Relaxed surfaces of InAlAs2 (Pna21)

Miller indices refer to the conventional cell with roughly a = 7.2 Å, b = 8.3 Å, c = 6.8 Å. A slab's termination, or an adsorbate's site, needn't be the most stable one. Unless it was free, the lattice is the bulk crystal's, which may come from another functional.

A (010) slab (8 Al, 16 As and 8 In atoms), relaxed in r2SCAN:
32
Lattice="6.8291 0 0 0 7.1765 0 0 0 29.0798" pbc="T T F"
As 6.117 6.618 6.97
As 2.464 3.962 7.158
In 3.678 6.179 7.726
Al 0.22 4.56 7.779
As 5.825 3.061 9.242
In 6.792 0.591 9.258
Al 3.327 3.051 9.267
As 2.613 0.689 9.454
As 2.603 4.267 11.302
Al 3.367 6.612 11.446
In 6.78 4.201 11.456
As 5.839 6.673 11.497
As 2.415 0.513 13.422
Al 6.781 0.564 13.491
In 3.369 2.971 13.472
As 6.012 2.897 13.616
As 6.012 6.485 15.463
Al 6.781 4.152 15.589
In 3.369 6.559 15.607
As 2.415 4.102 15.658
In 6.78 0.613 17.624
Al 3.367 3.023 17.634
As 5.839 3.084 17.583
As 2.603 0.679 17.778
As 2.613 4.277 19.625
In 6.792 4.179 19.822
Al 3.327 6.639 19.813
As 5.825 6.649 19.838
Al 0.22 0.972 21.301
In 3.678 2.591 21.354
As 2.464 0.374 21.922
As 6.117 3.03 22.11

A (010) slab (8 Al, 16 As and 8 In atoms), relaxed in r2SCAN:
32
Lattice="6.8291 0 0 0 7.1765 0 0 0 29.0752" pbc="T T F"
As 2.468 0.383 6.978
As 6.121 3.034 7.142
In 3.644 2.56 7.725
Al 0.266 0.928 7.773
Al 6.772 4.117 9.249
As 6.015 6.481 9.232
In 3.343 6.576 9.274
As 2.419 4.107 9.46
As 5.835 3.085 11.292
In 6.779 0.617 11.433
As 2.604 0.675 11.506
Al 3.366 3.021 11.459
As 2.602 4.272 13.423
In 6.786 4.205 13.48
Al 3.363 6.609 13.484
As 5.826 6.658 13.607
As 2.411 0.518 15.468
Al 6.778 0.568 15.592
In 3.371 2.972 15.595
As 6.016 2.904 15.652
Al 6.781 4.155 17.617
As 6.019 6.501 17.57
In 3.365 6.56 17.642
As 2.42 4.092 17.783
As 5.834 3.07 19.616
In 6.758 0.601 19.801
As 2.6 0.695 19.843
Al 3.357 3.059 19.826
Al 3.681 6.249 21.302
In 0.229 4.617 21.35
As 2.706 4.142 21.933
As 5.883 6.793 22.097

A (100) slab (8 Al, 16 As and 8 In atoms), relaxed in r2SCAN:
32
Lattice="6.8291 0 0 0 8.3087 0 0 0 26.4663" pbc="T T F"
As 6.19 5.285 6.942
As 5.946 0.937 7.063
In 3.78 5.22 7.745
Al 3.734 1.006 7.866
Al 6.682 7.268 8.328
As 2.385 7.36 8.338
In 6.693 3.11 8.37
As 2.566 3.025 8.551
As 6.016 7.179 10.727
Al 3.363 3.117 10.905
As 5.826 3.211 10.897
In 3.366 7.28 10.853
In 6.76 1.036 12.04
As 2.393 5.1 11.966
Al 6.754 5.198 11.983
As 2.58 1.142 12.138
As 5.994 5.296 14.328
In 3.346 5.19 14.427
As 5.808 0.946 14.501
Al 3.339 1.044 14.483
In 6.78 3.126 15.613
Al 6.777 7.271 15.562
As 2.412 7.366 15.57
As 2.602 3.025 15.74
As 5.981 7.18 17.915
Al 3.268 3.113 18.138
As 5.8 3.205 18.129
In 3.279 7.264 18.097
Al 0.32 5.16 18.6
In 0.366 1.065 18.722
As 2.531 5.092 19.403
As 2.776 1.131 19.524

A (110) slab (8 Al, 16 As and 8 In atoms), relaxed in r2SCAN with the first 12 atoms held:
32
Lattice="6.8291 0 0 0 10.9789 0 0 0 24.2861" pbc="T T F"
As 5.874 2.847 10.343
Al 3.41 2.729 10.363
As 2.459 9.003 11.116
Al 6.824 8.966 11.229
As 6.06 6.655 11.571
In 3.416 6.611 11.685
In 0.001 1.935 12.628
As 2.646 2.055 12.601
In 3.416 10.541 13.032
As 6.06 10.421 13.059
In 0.001 5.865 13.975
As 2.646 5.821 14.089
As 2.774 8.498 6.992
As 6.169 5.567 7.478
In 0.371 7.931 7.724
In 3.754 6.324 8.016
As 2.824 1.267 8.453
In 0.365 1.017 9.037
Al 3.343 9.893 8.962
As 5.86 9.754 9.083
Al 6.807 5.08 9.805
As 2.465 4.945 9.86
Al 3.375 3.482 14.497
As 5.872 3.468 14.562
Al 3.783 7.606 15.26
Al 6.748 9.65 15.331
As 2.448 9.618 15.365
As 6.02 7.403 15.973
Al 0.295 2.162 16.177
In 3.735 0.613 16.545
As 2.521 2.888 16.718
As 6.196 0.203 17.192

A (120) slab (12 Al, 24 As and 12 In atoms), relaxed in r2SCAN:
48
Lattice="6.8291 0 0 0 16.5843 0 0 0 22.986" pbc="T T F"
As 2.516 16.558 6.9
As 2.741 4.286 6.999
As 2.513 12.286 7.077
As 2.749 8.306 7.182
In 0.345 4.145 7.84
Al 0.356 16.532 7.847
In 0.302 8.332 7.859
Al 0.298 12.428 7.867
In 3.265 2.057 8.34
Al 3.271 6.239 8.415
Al 3.253 10.372 8.426
As 5.779 10.493 8.438
In 3.241 14.474 8.36
As 5.964 14.497 8.369
As 5.963 1.931 8.57
As 5.782 6.223 8.64
As 2.38 6.179 10.734
As 2.568 10.476 10.815
As 2.39 1.936 10.875
Al 6.747 2.037 10.933
Al 6.737 6.172 10.935
In 6.741 10.372 10.957
As 2.581 14.527 10.965
In 6.753 14.538 10.956
In 3.338 4.094 12.03
As 5.995 4.106 12.021
In 3.327 8.261 12.029
Al 3.333 0.011 12.053
As 5.805 0.112 12.111
Al 3.322 12.46 12.051
As 5.982 8.156 12.171
As 5.794 12.453 12.252
As 2.367 12.41 14.346
As 2.549 0.118 14.416
As 2.365 8.14 14.548
As 2.549 4.135 14.617
In 6.655 4.158 14.626
Al 6.668 8.26 14.56
Al 6.685 12.393 14.571
In 6.679 16.576 14.646
Al 3.771 2.1 15.139
Al 3.712 6.205 15.119
In 3.717 10.301 15.127
In 3.76 14.488 15.146
As 6.164 10.326 15.804
As 5.927 6.346 15.909
As 6.155 14.347 15.987
As 5.93 2.075 16.086

A (210) slab (16 Al, 32 As and 16 In atoms), relaxed in r2SCAN with the first 24 atoms held:
64
Lattice="6.8291 0 0 0 18.1007 0 0 0 26.9198" pbc="T T F"
Al 3.41 14.049 11.284
As 5.874 13.98 11.381
In 0.001 16.433 11.556
As 2.646 16.357 11.652
As 6.06 2.953 12.049
In 3.416 3.075 12.06
In 0.001 5.461 12.386
As 2.646 5.583 12.396
As 6.06 10.28 12.794
In 3.416 10.204 12.89
As 2.459 12.657 13.064
Al 6.824 12.587 13.161
Al 3.41 17.37 13.758
As 5.874 17.489 13.775
As 2.459 1.52 13.965
Al 6.824 1.638 13.981
Al 3.41 6.421 14.578
As 5.874 6.352 14.675
As 2.646 8.729 14.946
In 0.001 8.805 14.85
As 6.06 13.426 15.343
In 3.416 13.548 15.354
In 0.001 15.934 15.68
As 2.646 16.056 15.691
As 5.936 14.513 6.978
As 2.507 16.884 7.197
Al 3.688 14.876 7.725
As 5.927 3.383 7.866
Al 0.248 16.41 7.877
As 2.748 6.05 8.174
As 6.208 10.484 8.519
Al 3.685 3.879 8.567
In 0.264 5.534 8.704
In 6.731 13.021 9.033
As 2.602 13.187 9.104
In 3.783 10.842 9.223
In 3.388 17.795 9.521
As 6.054 17.911 9.496
As 2.451 2.167 9.75
Al 6.788 2.156 9.807
Al 3.404 6.856 10.4
As 5.882 7.05 10.466
Al 6.802 9.353 10.61
As 2.451 9.126 10.661
As 6.054 2.679 16.088
In 3.398 2.484 16.261
As 2.474 4.989 16.36
Al 6.82 5.002 16.526
Al 3.399 9.705 17.112
As 5.882 9.875 17.091
As 2.463 11.984 17.279
Al 6.812 12.151 17.342
In 0.361 0.969 17.711
Al 3.303 16.969 17.92
As 5.83 16.853 18.007
In 3.74 6.335 18.226
As 2.784 1.209 18.473
In 0.323 8.026 18.468
As 6.166 5.645 18.807
In 3.681 13.52 19.024
As 2.756 8.536 19.178
Al 0.287 15.141 19.157
As 6.158 12.982 19.559
As 2.515 15.663 19.86

A (320) slab (20 Al, 40 As and 20 In atoms), relaxed in r2SCAN:
80
Lattice="6.8291 0 0 0 28.763 0 0 0 22.8817" pbc="T T F"
As 6.088 25.683 6.971
As 2.437 28.307 6.956
As 5.844 4.198 7.099
As 2.434 6.566 7.055
As 6.105 18.307 7.083
As 2.689 21.24 7.117
As 5.86 11.186 7.211
As 2.684 13.877 7.218
In 3.677 18.916 7.729
In 3.638 26.13 7.689
Al 0.236 27.739 7.734
Al 3.586 4.616 7.816
Al 0.174 6.179 7.784
In 0.206 13.412 7.804
In 0.268 20.604 7.761
Al 3.625 11.769 7.861
As 2.382 10.193 9.218
In 3.308 0.532 9.252
As 5.983 0.472 9.329
In 6.726 3.029 9.302
In 3.319 7.71 9.275
As 5.985 7.829 9.252
Al 6.718 10.196 9.284
Al 3.33 14.947 9.333
As 2.399 17.235 9.303
Al 6.746 17.409 9.282
Al 3.328 22.143 9.314
In 6.756 24.631 9.313
As 2.566 3.083 9.401
As 5.81 15.122 9.373
As 5.813 22.153 9.451
As 2.583 24.5 9.476
As 5.999 18.613 11.324
As 2.401 21.037 11.323
As 6 11.233 11.419
In 3.335 11.347 11.413
In 3.334 18.551 11.406
Al 6.749 20.976 11.402
As 2.399 28.033 11.412
Al 6.75 28.156 11.415
Al 3.334 4.168 11.48
In 6.749 6.593 11.476
In 6.75 13.797 11.469
As 2.585 13.911 11.463
Al 3.335 25.751 11.466
As 5.813 25.874 11.47
As 5.815 4.107 11.558
As 2.585 6.531 11.558
As 5.998 0.644 13.405
As 2.398 2.99 13.43
As 2.396 10.021 13.508
Al 6.745 10.197 13.549
As 5.981 22.061 13.481
In 3.341 0.513 13.569
Al 6.742 3 13.567
Al 3.331 7.735 13.6
As 5.813 7.908 13.578
Al 3.303 14.948 13.598
As 2.571 17.315 13.629
In 6.733 17.434 13.607
In 3.311 22.115 13.579
In 6.722 24.612 13.629
As 2.568 24.671 13.553
As 5.797 14.951 13.663
Al 0.211 13.375 15.021
In 3.682 4.539 15.121
In 3.621 11.732 15.078
Al 3.589 18.964 15.098
Al 0.171 20.528 15.065
Al 3.651 26.168 15.147
In 0.263 6.228 15.153
In 0.223 27.777 15.192
As 6.099 11.266 15.664
As 2.445 13.958 15.671
As 6.103 3.904 15.764
As 2.691 6.836 15.798
As 5.849 18.578 15.827
As 2.43 20.946 15.783
As 5.852 25.6 15.926
As 2.673 28.224 15.911

A (210) slab (32 Al, 64 As and 32 In atoms), relaxed in r2SCAN:
128
Lattice="6.8291 0 0 0 36.2015 0 0 0 27.7397" pbc="T T F"
As 5.876 32.619 6.979
As 2.449 34.979 7.203
Al 3.631 32.974 7.741
As 5.883 3.375 7.852
As 5.867 21.459 7.865
Al 0.19 34.51 7.891
As 2.707 6.042 8.162
As 2.677 24.128 8.17
As 6.13 10.477 8.547
As 6.139 28.585 8.498
Al 3.647 3.874 8.569
Al 3.642 21.972 8.58
In 0.229 5.517 8.705
In 0.197 23.602 8.71
As 2.709 13.363 8.918
In 6.682 31.116 9.017
As 2.547 31.298 9.139
As 6.135 17.803 9.236
In 3.725 28.953 9.242
In 3.7 10.985 9.274
In 0.286 12.672 9.516
In 3.339 35.908 9.513
As 6.003 36 9.521
As 2.357 20.264 9.736
Al 6.745 2.144 9.787
As 2.407 2.172 9.766
Al 6.662 20.142 9.791
In 3.721 18.049 10.032
Al 3.363 6.872 10.376
Al 3.342 24.965 10.376
As 5.818 25.153 10.449
As 5.841 7.026 10.471
Al 6.778 9.305 10.608
Al 6.746 27.45 10.581
As 2.429 9.141 10.656
As 2.392 27.23 10.674
Al 3.366 14.012 11.194
Al 3.342 32.163 11.332
As 5.845 14.021 11.382
In 6.771 16.523 11.437
As 5.813 32.073 11.366
As 2.582 34.479 11.649
In 6.76 34.527 11.604
As 2.592 16.327 11.654
As 6.014 2.955 12.018
As 5.993 21.051 12.017
In 3.36 3.055 12.097
In 3.337 21.193 12.078
In 6.781 5.471 12.418
As 2.606 5.588 12.363
In 6.744 23.575 12.384
As 2.572 23.707 12.373
As 6.02 10.292 12.764
As 5.992 28.385 12.756
In 3.365 10.18 12.921
In 3.345 28.279 12.928
As 2.419 12.659 13.038
As 2.381 30.74 13.079
Al 6.773 12.611 13.185
Al 6.741 30.695 13.165
As 5.824 17.484 13.73
Al 3.361 17.341 13.777
Al 3.329 35.465 13.773
As 5.798 35.615 13.798
As 2.384 19.595 13.942
As 2.41 1.524 14.01
Al 6.775 1.667 13.963
Al 6.744 19.745 13.967
Al 3.358 6.398 14.554
Al 3.326 24.515 14.575
As 5.833 6.35 14.701
As 5.796 24.471 14.661
In 6.779 8.829 14.819
In 6.759 26.931 14.811
As 2.606 8.717 14.976
As 2.577 26.825 14.984
In 3.366 13.538 15.321
As 6.021 13.421 15.377
As 5.987 31.503 15.367
In 3.329 31.636 15.356
In 6.775 15.954 15.642
As 2.599 16.054 15.722
In 6.751 34.018 15.661
As 2.579 34.159 15.722
As 6.006 2.682 16.085
In 3.345 20.684 16.136
As 5.997 20.731 16.091
In 3.356 2.486 16.303
As 2.431 4.988 16.357
Al 6.757 23.047 16.407
As 2.399 23.138 16.374
Al 6.78 4.997 16.546
Al 3.363 9.704 17.132
As 5.844 9.868 17.083
As 5.807 27.98 17.065
Al 3.331 27.76 17.159
As 2.426 11.983 17.268
As 2.404 30.057 17.291
Al 6.777 12.137 17.364
Al 6.757 30.245 17.364
In 0.306 0.96 17.707
Al 3.247 35.069 17.949
As 5.822 16.837 17.974
Al 3.331 16.865 17.953
As 5.772 34.946 18.004
In 3.701 6.337 18.224
As 2.589 19.211 18.219
In 6.753 19.303 18.227
As 2.72 1.206 18.504
In 0.286 8.024 18.466
In 0.31 26.257 18.498
As 5.962 23.912 18.601
In 3.267 24.095 18.722
As 6.123 5.646 18.821
In 3.644 13.491 19.035
In 3.612 31.608 19.029
As 2.715 8.531 19.192
Al 0.233 15.135 19.171
As 2.724 26.625 19.241
Al 0.227 33.239 19.16
As 6.121 12.967 19.578
As 6.092 31.082 19.569
Al 3.604 20.701 19.849
As 2.469 15.633 19.888
As 2.453 33.752 19.875
Al 0.217 22.236 19.999
As 5.863 20.231 20.537
As 2.461 22.592 20.76

A (110) slab (16 Al, 32 As and 16 In atoms), relaxed in r2SCAN:
64
Lattice="6.8291 0 0 0 21.9577 0 0 0 25.6599" pbc="T T F"
As 2.7 19.462 6.982
As 6.095 16.571 7.471
In 0.297 18.931 7.742
In 3.672 17.293 8.022
As 2.74 1.234 8.417
As 2.676 12.196 8.413
As 5.852 9.557 8.93
Al 3.271 20.855 8.946
In 0.299 1.014 9.075
In 0.199 11.855 9.09
As 5.783 20.739 9.125
Al 3.613 10.249 9.456
As 2.483 4.967 9.572
Al 6.75 16.045 9.779
As 2.402 15.907 9.868
Al 3.236 2.739 10.3
As 5.765 2.861 10.33
Al 3.333 13.655 10.273
As 5.811 13.827 10.318
Al 0.277 4.877 10.425
As 2.384 8.942 11.086
Al 6.715 8.97 11.148
As 2.385 19.987 11.1
Al 6.74 19.944 11.276
In 3.336 6.479 11.526
As 5.982 17.617 11.549
As 6.001 6.649 11.636
In 3.324 17.587 11.713
As 2.58 2.084 12.606
In 6.731 12.911 12.648
As 2.564 13.03 12.556
In 6.749 1.95 12.66
In 3.334 10.526 13
In 3.316 21.523 13.012
As 5.995 10.392 13.054
As 5.978 21.403 13.104
In 6.739 16.847 13.947
As 2.586 5.827 14.024
In 6.751 5.997 14.134
As 2.567 16.817 14.111
Al 3.326 14.489 14.384
Al 3.3 3.506 14.512
As 5.799 3.534 14.573
As 5.8 14.447 14.56
Al 3.691 7.599 15.235
As 2.351 9.615 15.33
As 2.396 20.607 15.342
Al 6.65 9.737 15.36
Al 6.748 20.778 15.387
As 5.816 18.527 15.792
Al 3.336 18.389 15.881
As 5.898 7.509 16.087
Al 0.198 2.227 16.204
As 2.369 13.694 16.535
In 3.614 0.621 16.569
In 3.713 11.462 16.585
As 2.437 2.919 16.73
Al 6.686 13.579 16.714
As 6.091 0.28 17.247
As 6.154 11.242 17.243
In 0.257 17.141 17.638
In 3.711 15.502 17.917
As 2.68 17.863 18.189
As 6.115 14.972 18.678
